Relaxed structures: Pm-3m RuAl(100) on F-43m GaN(100)

5 cells of RuAl(100) on 4 of GaN(100), with [02-1] along [01-1]; the film is strained by −4.5% and −4.5% in the plane and +5.0% along its normal. The learned potential PET-MAD placed the film on the substrate, for up to three pairs of terminations. DFT then relaxed up to 6 Å on each side of the interface, with the rest of the substrate held and the rest of the film rigid, and the same atoms of each slab alone.

The strained slab of Pm-3m RuAl(100) alone (20 Al and 20 Ru atoms), relaxed in r2SCAN+rVV10:
40
Lattice="0 6.359 0 -6.359 0 0 0 0 24" pbc="T T F"
Ru -3.299 0.044 6.689
Ru -0.877 1.057 6.684
Ru -2.307 3.962 6.705
Ru -6.225 4.926 6.679
Ru -4.699 2.531 6.752
Al -5.355 0.55 8.181
Al -2.789 1.906 8.219
Al -0.34 3.081 8.205
Al -4.171 4.467 8.214
Al -1.567 5.694 8.331
Ru -4.75 2.501 9.713
Ru -0.912 1.234 9.77
Ru -2.229 3.779 9.756
Ru -6.023 5.026 9.764
Ru -3.489 6.343 9.762
Al -5.385 0.597 11.311
Al -2.844 1.873 11.306
Al -0.299 3.139 11.307
Al -4.118 4.409 11.306
Al -1.576 5.684 11.303
Ru -0.937 1.233 12.839
Ru -4.752 2.505 12.839
Ru -2.208 3.777 12.839
Ru -6.024 5.048 12.839
Ru -3.48 6.32 12.839
Al -5.388 0.597 14.368
Al -2.845 1.869 14.368
Al -0.301 3.141 14.368
Al -4.117 4.413 14.368
Al -1.573 5.685 14.368
Ru -0.937 1.233 15.926
Ru -4.753 2.505 15.926
Ru -2.209 3.777 15.926
Ru -6.025 5.049 15.926
Ru -3.481 6.32 15.926
Al -5.389 0.6 17.331
Al -2.845 1.872 17.331
Al -0.301 3.143 17.331
Al -4.117 4.415 17.331
Al -1.573 5.687 17.331

The interface (20 Al, 36 Ga, 36 N and 20 Ru atoms), relaxed in r2SCAN+rVV10:
112
Lattice="0 6.359 0 -6.359 0 0 0 0 44.8" pbc="T T F"
Ga -4.768 1.589 6.673
Ga -1.588 4.769 6.673
N -3.102 1.591 7.241
N -0.079 1.592 7.235
N -6.281 4.771 7.241
N -3.258 4.771 7.235
Ga -3.178 0.001 8.367
Ga -0.001 0.003 8.367
Ga -6.358 3.18 8.367
Ga -3.18 3.183 8.367
N -1.59 0.005 9.496
N -4.769 3.185 9.496
N -1.59 3.177 9.495
N -4.769 6.357 9.495
Ga -4.769 1.591 10.617
Ga -1.589 1.591 10.618
Ga -4.769 4.77 10.618
Ga -1.589 4.771 10.617
N -3.179 1.59 11.736
N 0 1.59 11.736
N -3.179 4.769 11.736
N 0 4.769 11.736
Ga -3.179 0 12.86
Ga 0 0 12.86
Ga -3.179 3.179 12.86
Ga 0 3.179 12.86
N -4.769 0 13.984
N -1.59 0 13.984
N -4.769 3.179 13.984
N -1.59 3.179 13.984
Ga -4.769 1.59 15.109
Ga -1.59 1.59 15.109
Ga -4.769 4.769 15.109
Ga -1.59 4.769 15.109
N -3.179 1.59 16.233
N 0 1.59 16.233
N -3.179 4.769 16.233
N 0 4.769 16.233
Ga -3.179 0 17.357
Ga 0 0 17.357
Ga -3.179 3.179 17.357
Ga 0 3.179 17.357
N -4.769 0 18.481
N -1.59 0 18.481
N -4.769 3.179 18.481
N -1.59 3.179 18.481
Ga -4.769 1.59 19.605
Ga -1.59 1.59 19.605
Ga -4.769 4.769 19.605
Ga -1.59 4.769 19.605
N -3.175 1.603 20.706
N -0.008 1.577 20.707
N -3.178 4.763 20.743
N -0.003 4.758 20.739
Ga -3.168 0.03 21.825
Ga -0.025 0.007 21.847
Ga -0.023 3.144 21.843
Ga -3.164 3.157 21.865
N -4.765 0.076 22.917
N -4.791 3.132 22.947
N -1.613 0.003 22.971
N -1.575 3.117 23.015
Ga -4.768 4.804 23.905
Ga -1.655 4.751 24.084
Ga -1.567 1.529 24.212
Ga -4.735 1.59 24.171
N -0.004 5.068 25.047
N -3.275 4.478 25.098
N -3.161 1.372 25.288
N -6.336 1.611 25.377
Ga -5.957 3.518 25.937
Ga -3.605 5.982 26.119
Ru -5.954 6.343 26.84
Ru -2.86 1.534 27.331
Ru -4.11 3.819 27.453
Ru -1.642 4.936 27.5
Ru -0.534 2.288 27.62
Al -4.836 1.824 28.927
Al -3.605 5.752 28.913
Al -6.085 4.381 28.951
Al -1.06 0.456 29.058
Al -2.32 3.155 29.164
Ru -2.983 1.196 30.537
Ru -0.372 2.439 30.529
Ru -4.253 3.785 30.527
Ru -1.665 5.025 30.563
Ru -5.475 6.286 30.57
Al -1.049 0.575 32.104
Al -4.852 1.853 32.112
Al -2.314 3.103 32.081
Al -6.141 4.368 32.112
Al -3.575 5.645 32.119
Ru -2.95 1.201 33.649
Ru -0.407 2.473 33.649
Ru -4.222 3.744 33.649
Ru -1.678 5.016 33.649
Ru -5.494 6.288 33.649
Al -1.043 0.565 35.178
Al -4.858 1.837 35.178
Al -2.315 3.109 35.178
Al -6.13 4.381 35.178
Al -3.586 5.653 35.178
Ru -2.951 1.201 36.736
Ru -0.407 2.473 36.736
Ru -4.223 3.745 36.736
Ru -1.679 5.017 36.736
Ru -5.494 6.288 36.736
Al -1.043 0.568 38.141
Al -4.858 1.839 38.141
Al -2.315 3.111 38.141
Al -6.13 4.383 38.141
Al -3.587 5.655 38.141

The interface (20 Al, 36 Ga, 36 N and 20 Ru atoms), relaxed in r2SCAN+rVV10:
112
Lattice="0 6.359 0 -6.359 0 0 0 0 46.08" pbc="T T F"
N -0.064 1.591 6.805
N -3.243 4.771 6.805
Ga -6.354 0.264 8.016
Ga -6.354 2.916 8.021
Ga -3.174 3.443 8.016
Ga -3.174 6.096 8.021
N -4.769 0.005 9.123
N -4.768 3.177 9.124
N -1.59 3.185 9.123
N -1.588 6.356 9.124
Ga -4.752 1.591 10.261
Ga -1.607 1.59 10.256
Ga -4.786 4.77 10.256
Ga -1.572 4.77 10.261
N -3.179 1.59 11.378
N -0.001 1.59 11.364
N -6.358 4.77 11.378
N -3.18 4.77 11.364
Ga -3.179 0 12.498
Ga 0 0 12.498
Ga -3.179 3.179 12.498
Ga 0 3.179 12.498
N -4.769 0 13.622
N -1.59 0 13.622
N -4.769 3.179 13.622
N -1.59 3.179 13.622
Ga -4.769 1.59 14.746
Ga -1.59 1.59 14.746
Ga -4.769 4.769 14.746
Ga -1.59 4.769 14.746
N -3.179 1.59 15.87
N 0 1.59 15.87
N -3.179 4.769 15.87
N 0 4.769 15.87
Ga -3.179 0 16.994
Ga 0 0 16.994
Ga -3.179 3.179 16.994
Ga 0 3.179 16.994
N -4.769 0 18.118
N -1.59 0 18.118
N -4.769 3.179 18.118
N -1.59 3.179 18.118
Ga -4.769 1.59 19.243
Ga -1.59 1.59 19.243
Ga -4.769 4.769 19.243
Ga -1.59 4.769 19.243
N -3.179 1.59 20.367
N 0 1.59 20.367
N -3.179 4.769 20.367
N 0 4.769 20.367
Ga -3.174 0.001 21.488
Ga -3.179 3.18 21.482
Ga 0 3.178 21.482
Ga -0.005 6.358 21.488
N -4.769 3.179 22.595
N -1.589 3.179 22.597
N -4.769 6.358 22.598
N -1.589 6.358 22.621
Ga -4.774 1.587 23.712
Ga -1.596 1.606 23.733
Ga -4.763 4.77 23.713
Ga -1.582 4.751 23.733
N -3.196 1.551 24.838
N -6.356 1.655 24.836
N -3.181 4.7 24.837
N -6.342 4.805 24.839
Ga -0.028 0.066 25.932
Ga -3.149 6.29 25.933
Ga -3.255 3.111 26.003
Ga -6.282 3.244 26.003
N -1.589 3.175 27.04
N -4.769 6.356 27.057
Al -4.767 3.173 28.431
Al -1.088 1.97 28.476
Al -2.088 4.375 28.479
Al -3.64 0.582 28.553
Al -5.893 5.763 28.553
Ru -1.587 6.352 29.956
Ru -5.466 1.326 30.085
Ru -2.92 2.529 30.056
Ru -0.255 3.813 30.056
Ru -4.068 5.019 30.084
Al -3.499 0.619 31.604
Al -0.991 1.903 31.623
Al -2.184 4.441 31.622
Al -6.034 5.723 31.604
Al -4.767 3.172 31.689
Ru -5.408 1.257 33.194
Ru -2.858 2.533 33.198
Ru -0.317 3.81 33.198
Ru -4.125 5.085 33.194
Ru -1.587 6.351 33.187
Al -3.495 0.628 34.72
Al -0.951 1.899 34.72
Al -4.767 3.171 34.72
Al -2.223 4.443 34.72
Al -6.039 5.715 34.72
Ru -5.402 1.264 36.264
Ru -2.858 2.535 36.264
Ru -0.315 3.807 36.264
Ru -4.13 5.079 36.264
Ru -1.587 6.351 36.264
Al -3.494 0.628 37.814
Al -0.951 1.9 37.814
Al -4.766 3.171 37.814
Al -2.222 4.443 37.814
Al -6.038 5.715 37.814
Ru -5.401 1.264 39.322
Ru -2.858 2.535 39.322
Ru -0.314 3.807 39.322
Ru -4.13 5.079 39.322
Ru -1.586 6.351 39.322

The strained slab of Pm-3m RuAl(100) alone (20 Al and 20 Ru atoms), relaxed in r2SCAN+rVV10:
40
Lattice="0 6.359 0 -6.359 0 0 0 0 24" pbc="T T F"
Al -3.493 0.622 6.68
Al -0.95 1.893 6.68
Al -4.765 3.165 6.68
Al -2.221 4.437 6.68
Al -6.037 5.709 6.68
Ru -5.401 1.257 8.043
Ru -2.857 2.529 8.043
Ru -0.314 3.801 8.043
Ru -4.129 5.073 8.043
Ru -1.586 6.345 8.043
Al -3.493 0.622 9.633
Al -0.95 1.893 9.633
Al -4.765 3.165 9.633
Al -2.222 4.437 9.633
Al -6.037 5.709 9.633
Ru -5.401 1.257 11.185
Ru -2.857 2.529 11.185
Ru -0.314 3.801 11.185
Ru -4.129 5.073 11.185
Ru -1.586 6.345 11.185
Al -3.493 0.621 12.716
Al -0.95 1.893 12.716
Al -4.765 3.165 12.716
Al -2.222 4.437 12.716
Al -6.037 5.709 12.716
Ru -5.4 1.257 14.261
Ru -2.857 2.529 14.261
Ru -0.313 3.801 14.261
Ru -4.129 5.073 14.261
Ru -1.585 6.345 14.261
Al -3.493 0.622 15.811
Al -0.949 1.893 15.811
Al -4.764 3.165 15.811
Al -2.221 4.437 15.811
Al -6.036 5.709 15.811
Ru -5.4 1.257 17.319
Ru -2.856 2.529 17.319
Ru -0.313 3.801 17.319
Ru -4.128 5.073 17.319
Ru -1.585 6.344 17.319
